Relaxed point defects in TiVCu (P4/nmm)

Each is one defect in a periodic cell, named by the atoms that it adds and removes. Nearby atoms may have rearranged, and its site needn't be the most stable one. Unless it was free, the lattice is the bulk crystal's, which may come from another functional.

One interstitial N atom (Cu16NTi16V16), relaxed in r2SCAN with the lattice free:
49
Lattice="-6.3281 -6.2228 0 3.1641 3.1114 -8.6848 -0.0736 -12.37 8.6847" pbc="T T T"
Ti 0.819 0.749 -6.681
V 2.348 -0.783 -5.079
V -0.847 -3.893 -5.045
V -0.767 -0.76 -5.045
V -2.454 -8.56 -3.652
V 0.735 -5.513 -3.712
V 0.735 -2.354 -3.67
V -2.438 -5.407 -3.648
V 0.823 0.753 -3.648
Ti -0.818 -10.032 -2.097
Ti -3.984 -6.998 -2.098
Ti -0.876 -6.973 -2.082
Ti 2.352 -6.94 -2.082
Ti -0.828 -3.892 -2.097
Ti 2.294 -3.88 -2.097
Cu 0.763 -8.434 -0.677
Cu -5.516 -5.46 -0.653
Cu 0.713 -5.478 -0.677
Cu -2.427 -5.416 -0.653
Cu -2.358 -2.334 -0.674
Cu 0.744 -2.319 -0.674
Cu -2.397 -11.54 -0.65
Cu -2.455 -8.595 -0.65
Cu -3.932 -13.113 0.611
Cu -0.89 -13.119 0.614
Cu -4.071 -10.116 0.603
Cu -0.781 -10.019 0.603
Cu 2.291 -10.004 0.591
Cu -3.962 -7.016 0.614
Cu -0.92 -7.022 0.611
Cu -0.815 -3.908 0.591
Ti -2.427 -14.683 2.042
Ti -5.597 -8.514 2.004
Ti 0.774 -8.456 1.998
Ti -2.424 -5.452 2.042
Ti 0.703 -5.456 1.998
Ti -2.399 -11.546 2.093
Ti -2.453 -8.59 2.093
N -2.426 -10.068 3.532
V -4.036 -16.24 3.605
V -4.003 -13.149 3.622
V -4.334 -10.086 3.617
V -0.517 -10.049 3.617
V -0.849 -6.986 3.622
V -5.562 -14.686 5.033
V -2.423 -14.669 5.015
V -2.423 -11.511 4.973
Ti -4.032 -16.249 6.587
Ti -0.86 -13.132 6.588
